Relaxed surfaces of ZnTe5Ge4 (P3m1)

Miller indices refer to the conventional cell with roughly a = 4.2 Å, c = 17.7 Å. A slab's termination, or an adsorbate's site, needn't be the most stable one. Unless it was free, the lattice is the bulk crystal's, which may come from another functional.

A (01-14) slab (16 Ge, 20 Te and 4 Zn atoms), relaxed in r2SCAN+rVV10 with the first 14 atoms held:
40
Lattice="4.2066 0 0 0 23.0942 0 0 0 25.4656" pbc="T T F"
Te 2.103 4.066 10.674
Ge 0 5.963 10.697
Te 2.103 22.906 11.004
Ge 0 1.678 11.051
Te 0 19.326 12.35
Zn 2.103 20.841 12.683
Te 0 14.946 12.782
Ge 2.103 16.838 12.809
Te 0 10.65 13.146
Ge 2.103 12.547 13.168
Te 0 6.365 13.5
Ge 2.103 8.261 13.523
Te 0 2.111 13.83
Ge 2.103 3.977 13.877
Te 0 10.468 7.269
Ge 2.103 12.284 7.379
Ge 2.103 7.802 7.687
Te 0 6.035 7.753
Ge 2.103 3.445 7.946
Te 0 1.688 7.993
Te 0 20.434 8.181
Ge 2.103 22.219 8.318
Te 2.103 16.826 9.669
Zn 0 18.397 9.764
Ge 0 14.594 9.996
Ge 0 10.283 10.073
Te 2.103 12.659 10.136
Te 2.103 8.428 10.378
Ge 0 19.128 15.187
Te 2.103 21.66 15.184
Zn 0 0.049 15.59
Ge 0 14.895 15.605
Te 2.103 17.326 15.592
Ge 0 10.632 15.912
Te 2.103 13.096 15.948
Ge 0 6.44 16.306
Te 2.103 8.839 16.312
Te 2.103 4.653 16.678
Zn 2.103 2.225 17.577
Te 0 0.912 18.095

A (11-20) slab (20 Ge, 25 Te and 5 Zn atoms), relaxed in r2SCAN+rVV10:
50
Lattice="7.2861 0 0 0 17.9163 0 0 0 22.6733" pbc="T T F"
Te 3.501 2.857 6.968
Te 1.506 16.859 7.069
Te 1.237 6.24 7.186
Te 6.174 9.759 7.185
Te 3.797 13.283 7.151
Ge 5.831 4.147 7.318
Ge 3.435 7.685 7.346
Ge 1.047 11.214 7.342
Ge 5.931 14.84 7.339
Zn 3.47 0.437 7.755
Ge 2.511 14.929 8.953
Zn 0.307 0.009 9.124
Ge 2.241 4.31 9.103
Ge 7.187 7.857 9.086
Ge 4.828 11.412 9.139
Te 7.218 2.69 9.198
Te 4.876 6.146 9.173
Te 2.498 9.695 9.215
Te 0.121 13.285 9.155
Te 5.124 16.907 9.182
Te 3.595 2.585 11.337
Ge 5.909 3.945 11.337
Te 1.237 6.181 11.337
Ge 3.461 7.56 11.337
Te 6.167 9.733 11.337
Ge 1.092 11.128 11.337
Te 3.824 13.222 11.337
Ge 6.046 14.608 11.337
Te 1.375 16.975 11.337
Zn 3.792 17.896 11.337
Zn 0.307 0.009 13.549
Te 7.218 2.69 13.475
Te 4.876 6.146 13.5
Te 2.498 9.695 13.458
Ge 4.828 11.412 13.534
Te 0.121 13.285 13.518
Te 5.124 16.907 13.492
Ge 2.241 4.31 13.571
Ge 7.187 7.857 13.588
Ge 2.511 14.929 13.72
Zn 3.47 0.437 14.919
Ge 3.435 7.685 15.327
Ge 1.047 11.214 15.331
Ge 5.931 14.84 15.335
Ge 5.831 4.147 15.355
Te 1.237 6.24 15.487
Te 6.174 9.759 15.488
Te 3.797 13.283 15.522
Te 1.506 16.859 15.604
Te 3.501 2.857 15.705

A (01-14) slab (16 Ge, 20 Te and 4 Zn atoms), relaxed in r2SCAN+rVV10 with the first 14 atoms held:
40
Lattice="4.2066 0 0 0 23.0942 0 0 0 25.2584" pbc="T T F"
Te 0 0.829 11.303
Zn 2.103 2.345 11.636
Te 0 19.543 11.735
Ge 2.103 21.436 11.761
Te 0 15.247 12.098
Ge 2.103 17.144 12.121
Te 0 10.962 12.453
Ge 2.103 12.859 12.476
Te 0 6.708 12.782
Ge 2.103 8.575 12.83
Te 2.103 3.128 14.129
Zn 0 4.643 14.462
Ge 0 0.64 14.587
Te 2.103 21.842 14.561
Te 0 2.037 7.144
Ge 2.103 3.794 7.338
Te 2.103 21.526 8.737
Zn 0 23.055 8.782
Ge 0 19.017 9.047
Te 2.103 17.182 9.241
Ge 0 14.701 9.414
Te 2.103 12.862 9.515
Ge 0 10.45 9.702
Te 2.103 8.636 9.794
Te 2.103 4.414 10.081
Ge 0 6.29 10.068
Ge 0 19.404 15.084
Te 2.103 17.551 15.156
Ge 0 11.082 15.288
Te 2.103 13.294 15.448
Ge 0 15.121 15.399
Te 2.103 9.265 15.637
Zn 2.103 6.863 16.433
Ge 2.103 2.913 16.982
Te 0 5.543 16.982
Te 0 1.175 17.354
Ge 2.103 21.751 17.373
Te 0 19.996 17.801
Ge 2.103 17.341 17.925
Te 0 15.548 18.132

A (01-13) slab (16 Ge, 20 Te and 4 Zn atoms), relaxed in r2SCAN+rVV10 with the first 20 atoms held:
40
Lattice="4.2066 0 0 -2.1033 20.9866 0 0 0 24.9762" pbc="T T F"
Te 2.103 4.22 10.24
Ge 0 6.063 10.538
Te 2.103 8.48 10.486
Te 2.103 12.773 10.712
Ge 0 10.356 10.765
Te 2.103 17.079 10.931
Ge 0 14.65 10.99
Te 0 0.491 11.092
Ge 0 18.951 11.211
Zn 2.103 1.948 11.626
Te 0 6.117 13.35
Ge 2.103 7.96 13.648
Te 0 10.377 13.597
Te 0 14.671 13.822
Ge 2.103 12.253 13.875
Te 0 18.976 14.041
Ge 2.103 16.547 14.1
Te 2.103 2.388 14.202
Ge 2.103 20.848 14.321
Zn 0 3.845 14.736
Te 0 2.136 7.06
Ge 2.103 3.861 7.46
Te 0 6.458 7.561
Ge 2.103 8.22 7.71
Te 0 10.778 7.899
Ge 2.103 12.579 7.969
Te 0 15.071 8.123
Ge 2.103 16.894 8.181
Te 0 19.4 8.307
Zn 2.103 20.939 8.459
Ge 0 10.161 16.384
Te 2.103 8.34 16.56
Ge 0 14.304 16.582
Te 2.103 12.478 16.753
Ge 0 18.527 16.802
Zn 2.103 5.819 16.941
Ge 2.103 1.807 17.006
Te 2.103 16.713 16.962
Te 0 0.025 17.151
Te 0 4.436 17.357

A (01-12) slab (32 Ge, 40 Te and 8 Zn atoms), relaxed in r2SCAN+rVV10 with the first 32 atoms held:
80
Lattice="8.4133 0 0 0 19.3411 0 0 0 27.7586" pbc="T T F"
Ge 2.103 12.694 11.418
Ge 6.31 12.694 11.418
Te 0 15.101 11.75
Te 4.207 15.101 11.75
Ge 2.103 16.903 12.328
Ge 6.31 16.903 12.328
Te 2.103 3.893 12.375
Te 6.31 3.893 12.375
Te 0 0.075 12.617
Te 4.207 0.075 12.617
Ge 0 5.664 12.966
Ge 4.207 5.664 12.966
Te 2.103 8.057 13.303
Te 6.31 8.057 13.303
Zn 2.103 1.427 13.378
Zn 6.31 1.427 13.378
Ge 0 9.864 13.879
Ge 4.207 9.864 13.879
Te 2.103 12.259 14.216
Te 6.31 12.259 14.216
Ge 0 14.067 14.792
Ge 4.207 14.067 14.792
Te 2.103 16.473 15.124
Te 6.31 16.473 15.124
Te 0 5.265 15.75
Te 4.207 5.265 15.75
Ge 0 18.276 15.702
Ge 4.207 18.276 15.702
Te 2.103 1.448 15.991
Te 6.31 1.448 15.991
Ge 2.103 7.036 16.34
Ge 6.31 7.036 16.34
Ge 0 7.681 7.396
Te 2.094 9.472 7.616
Te 6.32 9.472 7.616
Ge 0 11.198 8.245
Ge 4.207 11.491 8.347
Te 2.112 13.591 8.504
Te 6.301 13.591 8.504
Te 4.207 2.35 8.888
Te 0 2.36 8.886
Ge 0 15.406 9.028
Ge 4.207 15.377 8.994
Te 2.1 17.814 9.509
Te 6.313 17.814 9.509
Ge 2.111 3.993 9.563
Ge 6.302 3.993 9.563
Te 0 6.687 9.949
Zn 0 19.32 9.937
Zn 4.207 19.311 9.941
Te 4.207 6.594 9.965
Ge 2.198 8.413 10.335
Ge 6.215 8.413 10.335
Te 4.207 10.838 11.001
Te 0 10.852 11.035
Zn 0 2.847 16.836
Zn 4.207 2.862 16.849
Te 4.207 9.517 16.845
Te 0 9.486 16.876
Ge 2.083 11.341 17.301
Ge 6.331 11.341 17.301
Te 0 13.764 17.605
Te 4.207 13.775 17.619
Ge 2.057 15.611 17.794
Ge 6.357 15.611 17.794
Te 0 17.992 18.524
Te 4.207 17.987 18.517
Ge 2.117 0.439 18.658
Ge 6.297 0.439 18.658
Te 2.19 6.943 19.206
Te 6.223 6.943 19.206
Zn 2.07 4.423 19.345
Zn 6.344 4.423 19.345
Te 0 2.931 19.494
Te 4.207 2.989 19.494
Ge 0 8.539 19.509
Ge 4.207 9.289 19.652
Te 2.128 11.172 20.087
Te 6.285 11.172 20.087
Ge 4.207 12.892 20.322
